Relaxed structures from a DFT study of a free-standing (001) film of 2 cation layers cut from polar orthorhombic (Pca21) ZrO2; polar axis c, with 2 H2O taken up on each face per 27 Å² cell, faces named by its polarization as cut

They can include metastable forms, forms that only their symmetry keeps from distorting, and reference structures, such as a clean host or a free molecule. Many lattices were held, and may come from another functional. Learned potentials proposed many of the starting structures, and made any amorphous part.

A film (8 H, 12 O and 4 Zr atoms), relaxed in r2SCAN+rVV10:
24
Lattice="5.0622 0 0 0 5.2732 0 0 0 21" pbc="T T F"
H 2.499 1.166 7.007
H 2.594 3.802 7.007
O 2.21 1.518 7.852
H 0.974 2.635 7.944
O 2.884 4.154 7.852
H 4.12 5.272 7.944
O 4.751 0.701 8.221
O 0.342 3.338 8.22
Zr 3.723 2.434 9.149
Zr 1.371 5.07 9.149
O 2.651 0.903 10.292
O 2.442 3.539 10.292
O 4.974 1.907 10.706
O 0.12 4.543 10.706
Zr 3.902 0.376 11.849
Zr 1.192 3.013 11.85
O 2.874 2.109 12.777
O 2.22 4.745 12.778
H 1.589 0.174 13.055
O 0.353 1.292 13.146
H 3.505 2.81 13.054
O 4.741 3.928 13.146
H 0.065 1.641 13.992
H 5.028 4.278 13.993

A film (8 H, 12 O and 4 Zr atoms), relaxed in r2SCAN+rVV10:
24
Lattice="5.0622 0 0 0 5.2732 0 0 0 21.1" pbc="T T F"
H 2.519 3.856 7.022
H 4.978 3.646 7.417
H 1.391 2.062 7.886
O 2.862 4.056 7.896
O 2.128 1.414 7.986
H 4.001 5.271 8.012
O 0.297 3.3 8.232
O 4.688 0.642 8.294
Zr 3.629 2.335 9.201
Zr 1.359 5.053 9.223
O 2.384 3.487 10.321
O 2.644 0.837 10.409
O 4.953 1.903 10.753
O 0.12 4.544 10.802
Zr 1.17 2.999 11.913
Zr 3.916 0.371 11.954
O 2.872 2.108 12.842
O 2.227 4.721 12.849
H 1.601 0.157 13.114
H 3.486 2.812 13.146
O 0.363 1.296 13.226
O 4.749 3.924 13.249
H 0.086 1.669 14.066
H 0.013 4.281 14.078
